Relaxed surfaces of TaNa3Sr2O6 (Fddd)

Miller indices refer to the conventional cell with roughly a = 6.8 Å, b = 9.8 Å, c = 20.0 Å. A slab's termination, or an adsorbate's site, needn't be the most stable one. Unless it was free, the lattice is the bulk crystal's, which may come from another functional.

A (103) slab (30 Na, 60 O, 20 Sr and 10 Ta atoms), relaxed in r2SCAN:
120
Lattice="9.7739 0 0 0 14.4645 0 0 0 25.8018" pbc="T T F"
Na 1.225 2.383 7.913
Sr 6.177 2.456 7.949
Na 3.662 9.616 7.913
Sr 8.484 9.688 7.949
O 5.568 0.085 7.99
O 8.596 2.466 8
Sr 8.621 4.885 7.979
O 9.092 7.318 7.99
O 6.065 9.698 8
Sr 6.039 12.117 7.979
O 1.714 0.1 8.126
Na 8.791 0.149 8.107
O 3.654 2.036 8.135
Na 3.604 5.054 8.116
O 3.173 7.332 8.126
Na 5.87 7.381 8.107
O 1.233 9.268 8.135
Na 1.283 12.286 8.116
O 1.252 5.346 8.183
O 3.635 12.578 8.183
Ta 3.646 0.064 8.419
O 6.115 4.947 8.415
Ta 1.241 7.296 8.419
O 8.546 12.18 8.415
O 3.709 0.1 10.305
O 1.178 7.333 10.305
Na 6.216 0.144 10.39
Na 8.569 2.604 10.391
O 6.14 2.924 10.414
Ta 6.155 4.956 10.42
O 8.172 4.999 10.409
Na 8.444 7.376 10.39
Na 6.092 9.836 10.391
O 8.521 10.156 10.414
O 6.489 12.232 10.409
Ta 8.505 12.189 10.42
Sr 1.134 0.146 10.519
Sr 3.669 2.67 10.531
Na 1.11 4.881 10.519
O 4.138 4.999 10.459
O 6.157 6.987 10.472
Sr 3.753 7.378 10.519
Sr 1.218 9.903 10.531
Na 3.777 12.113 10.519
O 0.749 12.231 10.459
O 8.504 14.219 10.472
O 1.214 2.577 10.892
O 3.672 9.81 10.892
O 6.122 4.951 12.468
O 8.539 12.184 12.468
Sr 8.547 5.003 12.845
Sr 6.114 12.235 12.845
Na 3.687 0.247 12.943
O 1.244 0.569 12.938
Ta 1.215 2.604 12.901
O 3.24 2.604 12.901
Na 6.183 2.604 12.901
O 8.98 2.604 12.901
O 1.244 4.639 12.864
Na 3.687 4.96 12.859
Na 1.2 7.479 12.943
O 3.643 7.801 12.938
O 1.646 9.836 12.901
Ta 3.671 9.836 12.901
O 5.681 9.836 12.901
Na 8.477 9.836 12.901
O 3.643 11.871 12.864
Na 1.2 12.193 12.859
Sr 8.547 0.205 12.956
Sr 6.114 7.437 12.956
O 6.122 0.256 13.334
O 8.539 7.488 13.334
O 1.214 2.63 14.91
O 3.672 9.862 14.91
O 4.138 0.209 15.343
Na 1.11 0.327 15.283
Sr 3.669 2.537 15.271
Sr 1.134 5.061 15.283
O 8.504 5.453 15.33
O 0.749 7.441 15.343
Na 3.777 7.559 15.283
Sr 1.218 9.769 15.271
Sr 3.753 12.294 15.283
O 6.157 12.685 15.33
O 8.172 0.208 15.393
Ta 6.155 0.251 15.382
O 6.14 2.283 15.388
Na 8.569 2.604 15.411
Na 6.216 5.064 15.412
O 6.489 7.44 15.393
Ta 8.505 7.483 15.382
O 8.521 9.516 15.388
Na 6.092 9.836 15.411
Na 8.444 12.296 15.412
O 3.709 5.107 15.497
O 1.178 12.339 15.497
O 6.115 0.26 17.386
Ta 3.646 5.144 17.382
O 8.546 7.492 17.386
Ta 1.241 12.376 17.382
O 3.635 7.094 17.619
O 1.252 14.326 17.619
Na 3.604 0.154 17.685
O 3.654 3.171 17.667
O 1.714 5.108 17.676
Na 8.791 5.058 17.695
Na 1.283 7.386 17.685
O 1.233 10.404 17.667
O 3.173 12.34 17.676
Na 5.87 12.291 17.695
Sr 8.621 0.323 17.823
O 8.596 2.741 17.802
O 5.568 5.122 17.812
Sr 6.039 7.555 17.823
O 6.065 9.974 17.802
O 9.092 12.354 17.812
Na 1.225 2.824 17.889
Sr 6.177 2.751 17.853
Sr 8.484 9.984 17.853
Na 3.662 10.056 17.889

A (010) slab (18 Na, 36 O, 12 Sr and 6 Ta atoms), relaxed in r2SCAN:
72
Lattice="6.7402 0 0 -3.3701 10.3443 0 0 0 28.4802" pbc="T T F"
O -0.843 2.586 7.933
Na -2.528 7.758 7.944
Sr 4.253 0.905 7.961
Sr 0.802 4.267 7.961
O 2.229 6.387 8.123
O -0.544 9.129 8.123
Na 0.752 0.961 8.222
Na 4.303 4.211 8.222
O -0.535 6.354 8.196
O 2.22 9.163 8.196
Ta 0.843 7.758 8.432
O 2.528 2.586 8.5
Na -0.843 2.586 10.347
O 0.843 7.758 10.312
O 3.945 1.131 10.487
O 1.081 1.155 10.539
Ta 2.528 2.586 10.498
O 1.11 4.041 10.487
O 3.974 4.017 10.539
Na -0.85 6.023 10.6
Sr 2.594 6.014 10.576
Sr -0.909 9.503 10.576
Na 2.535 9.494 10.6
O -2.528 7.758 11.009
O 2.528 2.586 12.521
Na 0.843 7.758 12.944
Sr 0.849 0.921 13.024
Na 4.221 0.946 12.992
Na 0.835 4.226 12.992
Sr 4.206 4.251 13.024
O -1.096 6.312 12.98
O 2.774 6.32 13.038
Ta -2.528 7.758 13.008
O -1.089 9.196 13.038
O 2.781 9.204 12.98
O -0.843 2.586 13.466
O -2.528 7.758 15.014
O 4.459 1.148 15.442
O 0.596 4.024 15.442
O 0.589 1.14 15.5
Ta -0.843 2.586 15.472
Na 2.528 2.586 15.537
O 4.466 4.032 15.5
Sr -0.836 6.093 15.456
Na 2.536 6.119 15.488
Na -0.85 9.398 15.488
Sr 2.521 9.423 15.456
O 0.843 7.758 15.959
O -0.843 2.586 17.471
Sr 4.279 0.842 17.905
Na 0.835 0.851 17.88
Sr 0.776 4.331 17.905
Na 4.22 4.322 17.88
O -0.604 6.327 17.941
O 2.289 9.189 17.941
O 2.26 6.303 17.993
Ta 0.843 7.758 17.982
O -0.575 9.214 17.993
Na -2.528 7.758 18.134
O 2.528 2.586 18.168
Ta 2.528 2.586 20.049
O 0.843 7.758 19.98
O 1.15 1.181 20.284
O 3.905 3.991 20.284
Na -0.933 6.133 20.259
Na 2.618 9.384 20.259
O 3.914 1.215 20.357
O 1.142 3.957 20.357
Na -0.843 2.586 20.536
Sr 2.568 6.077 20.519
O -2.528 7.758 20.547
Sr -0.883 9.439 20.519
